Relaxed surfaces of CdSnSb2 (I-42d)

Miller indices refer to the conventional cell with roughly a = 6.6 Å, c = 13.0 Å. A slab's termination, or an adsorbate's site, needn't be the most stable one. Unless it was free, the lattice is the bulk crystal's, which may come from another functional.

A (110) slab (6 Cd, 12 Sb and 6 Sn atoms), relaxed in r2SCAN:
24
Lattice="7.9773 0 0 -2.5695 7.5522 0 0 0 26.0038" pbc="T T F"
Sb 2.699 6.669 6.74
Sb -0.095 2.856 7.098
Sn 7.599 0.121 7.764
Cd 2.407 4.082 7.78
Cd 1.669 7.451 9.282
Sn -1.229 3.758 9.531
Sb -1.074 6.601 9.536
Sb 4.094 2.737 9.585
Sb 2.816 6.522 11.739
Cd -2.507 7.516 11.845
Sb 0.093 2.784 11.86
Sn 2.791 3.684 11.922
Sb -1.192 6.561 14.144
Sn 1.506 7.46 14.081
Cd -1.222 3.74 14.159
Sb 4.1 2.746 14.265
Sb 2.809 6.513 16.419
Sb 0.211 2.825 16.468
Sn -2.514 7.534 16.473
Cd 2.954 3.675 16.722
Cd 3.692 0.306 18.223
Sn 6.315 3.897 18.24
Sb -1.38 6.632 18.906
Sb 3.984 2.893 19.264

A (112) slab (6 Cd, 12 Sb and 6 Sn atoms), relaxed in r2SCAN with the first 8 atoms held:
24
Lattice="7.9773 0 0 0 9.2887 0 0 0 22.8815" pbc="T T F"
Sb 2.667 0.006 10.977
Sb 6.655 2.316 10.977
Sb 2.674 4.638 10.966
Sb 6.663 6.973 10.966
Cd 0 0 11.915
Cd 3.989 2.322 11.915
Sn 0 4.644 11.915
Sn 3.989 6.967 11.915
Sb 5.581 0.213 6.914
Sb 1.592 2.109 6.914
Sb 5.763 4.841 7.871
Sb 1.774 6.77 7.871
Cd 3.047 4.197 8.077
Cd 7.036 7.414 8.077
Sn 7.022 2.337 8.16
Sn 3.033 9.274 8.16
Sb 7.666 0.181 14.721
Sb 3.678 2.141 14.721
Sb 7.899 4.583 14.752
Sb 3.91 7.028 14.752
Cd 5.108 4.498 14.998
Cd 1.12 7.113 14.998
Sn 5.131 0.028 16.051
Sn 1.142 2.294 16.051

A (312) slab (12 Cd, 24 Sb and 12 Sn atoms), relaxed in r2SCAN with the first 16 atoms held:
48
Lattice="7.9773 0 0 -2.8384 17.732 0 0 0 24.7731" pbc="T T F"
Sn 1.285 2 11.146
Cd 2.569 6.433 11.146
Cd 3.854 10.866 11.146
Sn 5.139 15.299 11.146
Sb 6.588 2.805 11.649
Sb -0.097 7.229 11.643
Sb 1.188 11.669 11.632
Sb 2.465 16.111 11.638
Cd 5.273 0.784 13.124
Cd 6.558 5.217 13.124
Sn -0.134 9.65 13.124
Sn 1.15 14.083 13.124
Sb 2.607 1.58 13.621
Sb 3.892 6.02 13.61
Sb 5.169 10.462 13.616
Sb -1.524 14.888 13.627
Sn 3.832 12.822 7.103
Sb 5.095 1.166 7.18
Sb -0.164 9.843 7.447
Sb 6.26 5.528 7.453
Sn 2.595 10.168 7.866
Cd 0.783 4.681 8.034
Cd 7.44 0.256 8.104
Sb 1.584 14.119 8.179
Cd 1.524 16.818 8.951
Sn 5.433 3.263 9.059
Sn 6.676 7.851 9.145
Cd -0.149 12.149 9.152
Sb 3.91 8.432 9.62
Sb 5.184 12.869 9.69
Sb -1.31 17.257 9.701
Sb 2.758 3.992 9.75
Sn 2.52 3.985 15.143
Sn 3.978 8.438 15.162
Cd -1.31 17.229 15.177
Cd 5.264 12.76 15.318
Sb 6.866 0.464 15.457
Sb -0.211 4.761 15.643
Sb 1.303 9.339 15.558
Sb 2.408 13.74 15.665
Sn 2.026 16.508 16.33
Cd -0.54 7.411 16.53
Cd 0.414 11.894 16.593
Sn 6.67 2.626 17.344
Sb 3.736 2.905 17.541
Sb 2.87 0.168 17.656
Sb 5.272 8.777 17.682
Sb 5.938 11.599 17.814

A (102) slab (10 Cd, 20 Sb and 10 Sn atoms), relaxed in r2SCAN:
40
Lattice="6.5681 0 0 0 18.4617 0 0 0 23.6229" pbc="T T F"
Sb 1.556 13.966 6.786
Sb 1.424 9.236 6.853
Sb 1.693 18.457 7.017
Sb 1.544 4.474 7.086
Cd 2.837 6.965 7.636
Cd 2.802 11.557 7.61
Sn 2.931 16.068 7.828
Sn 3.031 2.259 7.938
Sn 0.166 9.246 9.345
Sb 5.084 11.57 9.319
Sb 5.02 6.958 9.428
Cd 0.314 13.793 9.367
Sn 0.082 4.649 9.52
Cd 0.179 18.355 9.485
Sb 5.096 16.061 9.605
Sb 5.141 2.238 9.713
Cd 3.333 6.956 11.687
Sn 3.48 11.542 11.668
Sb 1.765 4.586 11.811
Sb 1.737 9.279 11.753
Sb 1.775 13.817 11.811
Cd 3.333 2.217 11.936
Sb 1.737 18.355 11.87
Sn 3.48 16.093 11.955
Sb 5.141 6.935 13.91
Sb 5.096 11.573 14.018
Sn 0.082 4.524 14.103
Cd 0.179 9.279 14.138
Sb 5.02 2.215 14.195
Cd 0.314 13.842 14.256
Sb 5.084 16.065 14.303
Sn 0.166 18.389 14.278
Sn 3.031 6.914 15.685
Sn 2.931 11.567 15.795
Cd 2.837 2.208 15.987
Cd 2.802 16.078 16.013
Sb 1.544 4.699 16.537
Sb 1.693 9.177 16.606
Sb 1.556 13.668 16.837
Sb 1.424 18.399 16.77

A (103) slab (6 Cd, 12 Sb and 6 Sn atoms), relaxed in r2SCAN with the first 10 atoms held:
24
Lattice="6.5681 0 0 -3.2841 11.7955 0 0 0 24.7684" pbc="T T F"
Sb -1.642 9.388 10.355
Sn 0 11.659 10.802
Sb 1.633 2.127 11.253
Sn 3.284 4.39 11.705
Sb 1.642 6.661 12.151
Cd 3.284 8.916 12.607
Sb 1.651 11.179 13.059
Cd 0 1.647 13.51
Sb 4.926 3.902 13.967
Sn 0 6.173 14.413
Sb 1.463 7.638 7.377
Sn 2.191 5.005 8.101
Sb 4.614 0.272 8.29
Sn 2.834 9.718 8.592
Cd -0.449 2.38 9.375
Sb 4.797 4.914 9.357
Cd 0.004 7.101 9.845
Sb -1.6 8.457 14.824
Sn -0.072 10.845 15.312
Cd 3.001 4.5 15.819
Sb 1.043 0.817 16.042
Cd 2.646 8.32 16.501
Sb 1.116 5.987 17.012
Sb 2.17 11.009 17.172

A (114) slab (8 Cd, 16 Sb and 8 Sn atoms), relaxed in r2SCAN with the first 16 atoms held:
32
Lattice="9.2887 0 0 4.6444 11.3291 0 0 0 23.6936" pbc="T T F"
Sb 11.604 6.503 9.849
Sn 2.322 3.666 9.853
Cd 6.967 3.666 9.853
Sb 6.973 6.493 9.856
Sn 4.644 7.427 11.182
Cd 9.289 7.427 11.182
Sb 4.651 10.264 11.178
Sb 9.282 10.254 11.186
Sb 2.329 2.685 12.515
Sb 6.96 2.696 12.508
Cd 6.967 11.187 12.512
Sn 11.611 11.187 12.512
Cd 4.644 3.619 13.841
Sn 9.289 3.619 13.841
Sb 4.638 6.446 13.845
Sb 9.295 6.456 13.837
Sb 11.554 10.795 6.836
Sb 7.062 10.646 7.166
Sn 5.964 8.207 7.78
Cd 12.275 8.349 7.835
Sb 4.632 2.921 8.353
Sb 9.306 2.916 8.367
Cd 9.18 0.098 8.513
Sn 4.791 0.098 8.593
Cd 11.608 7.697 14.702
Sb 6.711 9.835 15.047
Sb 11.473 10.446 15.297
Sn 6.975 6.984 15.525
Sn 4.187 0.123 15.782
Cd 9.363 0.319 15.901
Sb 3.667 2.742 16.479
Sb 10.084 2.907 16.542
